Relaxed structures: Pnma Cr3C2(001) on Fm-3m Ag(110)

3 cells of Cr3C2(001) on 4 of Ag(110), with [010] along [1-10]; the film is strained by +3.5% and +0.2% in the plane and −1.3% along its normal. The learned potential PET-MAD placed the film on the substrate, for up to three pairs of terminations. DFT then relaxed up to 6 Å on each side of the interface, with the rest of the substrate held and the rest of the film rigid, and the same atoms of each slab alone.

The strained slab of Pnma Cr3C2(001) alone (24 C and 36 Cr atoms), relaxed in r2SCAN+rVV10:
60
Lattice="2.8869 0 0 0 16.3306 0 0 0 23.04" pbc="T T F"
Cr 0.903 0.823 6.728
Cr 0.902 6.267 6.728
Cr 0.902 11.71 6.728
Cr 2.346 2.893 6.926
Cr 2.346 8.337 6.926
Cr 2.346 13.78 6.926
C 2.347 4.969 7.137
C 2.347 10.412 7.137
C 2.347 15.856 7.137
C 0.903 2.313 8.129
C 0.903 7.757 8.129
C 0.903 13.2 8.129
Cr 0.903 4.308 8.382
Cr 0.903 9.752 8.382
Cr 0.903 15.196 8.382
Cr 2.347 0.967 8.744
Cr 2.346 6.41 8.744
Cr 2.346 11.853 8.745
C 2.347 4.183 9.917
C 2.347 9.627 9.916
C 2.347 15.071 9.917
Cr 0.903 2.608 10.174
Cr 0.903 8.051 10.174
Cr 0.903 13.495 10.174
Cr 0.903 5.331 10.695
Cr 0.903 10.775 10.695
Cr 0.903 16.218 10.695
C 2.347 1.457 10.955
C 2.347 6.901 10.955
C 2.347 12.345 10.955
Cr 2.346 3.691 12.1
Cr 2.346 9.134 12.1
Cr 2.346 14.578 12.1
Cr 0.903 1.607 12.473
Cr 0.903 7.05 12.473
Cr 0.903 12.494 12.473
C 0.903 5.02 12.71
C 0.903 10.463 12.71
C 0.903 15.907 12.71
C 2.348 2.152 13.799
C 2.348 7.596 13.799
C 2.348 13.039 13.799
Cr 2.345 0.138 14.047
Cr 2.345 5.582 14.047
Cr 2.345 11.025 14.047
Cr 0.904 3.529 14.243
Cr 0.904 8.972 14.243
Cr 0.904 14.416 14.243
C 0.903 0.445 15.613
C 0.903 5.888 15.613
C 0.903 11.332 15.613
Cr 2.347 1.957 15.79
Cr 2.347 7.4 15.79
Cr 2.347 12.844 15.79
Cr 2.345 4.548 16.147
Cr 2.345 9.991 16.147
Cr 2.345 15.435 16.147
C 0.902 3.192 16.309
C 0.902 8.636 16.309
C 0.902 14.079 16.309

The interface (32 Ag, 24 C and 36 Cr atoms), relaxed in r2SCAN+rVV10:
92
Lattice="2.8869 0 0 0 16.3306 0 0 0 34.56" pbc="T T F"
Ag 1.444 2.042 6.529
Ag 1.444 6.125 6.529
Ag 1.444 10.208 6.529
Ag 1.444 14.29 6.529
Ag 0.003 0.001 7.852
Ag 0.003 4.084 7.852
Ag 0.003 8.166 7.852
Ag 0.003 12.249 7.852
Ag 1.448 2.042 9.352
Ag 1.448 6.125 9.352
Ag 1.448 10.207 9.352
Ag 1.448 14.29 9.352
Ag 0.001 0.001 10.775
Ag 0.001 4.083 10.775
Ag 0.001 8.166 10.775
Ag 0.001 12.249 10.775
Ag 1.44 2.012 12.212
Ag 1.442 6.16 12.166
Ag 1.439 10.237 12.257
Ag 1.441 14.238 12.273
Ag 2.88 4.048 13.581
Ag 2.88 8.268 13.702
Ag 2.88 16.325 13.664
Ag 2.88 12.16 13.799
Ag 1.432 6.119 14.92
Ag 1.433 2.077 15.156
Ag 1.433 14.284 15.163
Ag 1.433 10.152 15.434
Ag 2.874 4.204 16.339
Ag 2.876 0.044 16.44
Ag 2.874 7.828 16.535
Ag 2.875 12.392 16.66
C 2.872 4.812 18.532
C 2.873 10.291 18.518
Cr 1.429 14.324 18.516
C 2.873 15.682 18.534
Cr 1.429 3.429 18.619
Cr 1.429 8.943 18.59
Cr 1.429 6.091 18.939
Cr 1.429 0.626 18.978
Cr 1.429 11.521 18.973
C 2.872 2.114 19.226
C 2.873 7.611 19.226
C 2.872 13.056 19.253
Cr 2.873 4.526 20.539
Cr 2.873 9.963 20.548
Cr 2.873 15.383 20.531
Cr 1.429 2.432 20.743
Cr 1.429 7.894 20.733
Cr 1.429 13.33 20.736
C 1.429 0.39 21.006
C 1.429 5.865 20.99
C 1.429 11.302 21.005
C 2.872 3.015 22.068
C 2.872 8.46 22.072
C 2.872 13.898 22.077
Cr 2.872 0.975 22.308
Cr 2.872 6.429 22.298
Cr 2.872 11.874 22.307
Cr 1.429 4.357 22.665
Cr 1.429 9.804 22.668
Cr 1.429 15.245 22.661
C 1.429 1.15 23.838
C 1.429 6.594 23.838
C 1.429 12.037 23.838
Cr 2.871 2.717 24.08
Cr 2.871 8.16 24.08
Cr 2.871 13.604 24.08
Cr 2.874 5.415 24.592
Cr 2.874 10.859 24.592
Cr 2.874 16.302 24.592
C 1.429 3.871 24.839
C 1.429 9.315 24.839
C 1.429 14.758 24.839
Cr 1.429 1.648 26.019
Cr 1.429 7.092 26.019
Cr 1.429 12.535 26.019
Cr 2.871 3.73 26.427
Cr 2.871 9.173 26.427
Cr 2.871 14.617 26.427
C 2.873 0.28 26.627
C 2.873 5.724 26.627
C 2.873 11.168 26.627
C 1.427 3.074 27.631
C 1.427 8.517 27.631
C 1.427 13.961 27.631
Cr 1.43 5.165 27.862
Cr 1.43 10.609 27.862
Cr 1.43 16.052 27.862
Cr 2.866 1.772 28.037
Cr 2.866 7.215 28.037
Cr 2.866 12.659 28.037

The strained slab of Pnma Cr3C2(001) alone (24 C and 36 Cr atoms), relaxed in r2SCAN+rVV10:
60
Lattice="2.8869 0 0 0 16.3306 0 0 0 23.04" pbc="T T F"
C 2.874 4.775 6.794
C 2.874 10.218 6.794
C 2.874 15.662 6.794
Cr 1.431 3.438 6.918
Cr 1.431 8.881 6.918
Cr 1.431 14.325 6.918
Cr 1.431 0.585 7.255
Cr 1.431 6.029 7.255
Cr 1.431 11.472 7.255
C 2.874 2.077 7.444
C 2.874 7.52 7.444
C 2.874 12.964 7.444
Cr 2.874 4.502 8.824
Cr 2.874 9.946 8.824
Cr 2.874 15.389 8.824
Cr 1.431 2.429 9.001
Cr 1.431 7.872 9.001
Cr 1.431 13.316 9.001
C 1.431 0.403 9.269
C 1.431 5.846 9.269
C 1.431 11.29 9.269
C 2.874 2.993 10.336
C 2.874 8.437 10.336
C 2.874 13.88 10.336
Cr 2.874 0.962 10.57
Cr 2.874 6.406 10.57
Cr 2.874 11.849 10.57
Cr 1.431 4.334 10.947
Cr 1.431 9.778 10.947
Cr 1.431 15.221 10.947
C 1.431 1.119 12.107
C 1.431 6.562 12.107
C 1.431 12.006 12.107
Cr 2.873 2.685 12.349
Cr 2.873 8.129 12.349
Cr 2.873 13.572 12.349
Cr 2.875 5.384 12.861
Cr 2.875 10.827 12.861
Cr 2.875 16.271 12.861
C 1.431 3.84 13.108
C 1.431 9.283 13.108
C 1.431 14.727 13.108
Cr 1.431 1.617 14.289
Cr 1.431 7.06 14.289
Cr 1.431 12.504 14.289
Cr 2.873 3.698 14.697
Cr 2.873 9.142 14.697
Cr 2.873 14.585 14.697
C 2.874 0.249 14.897
C 2.874 5.692 14.897
C 2.874 11.136 14.897
C 1.429 3.042 15.9
C 1.429 8.485 15.9
C 1.429 13.929 15.9
Cr 1.431 5.134 16.132
Cr 1.431 10.577 16.132
Cr 1.431 16.021 16.132
Cr 2.868 1.74 16.307
Cr 2.868 7.184 16.307
Cr 2.868 12.627 16.307
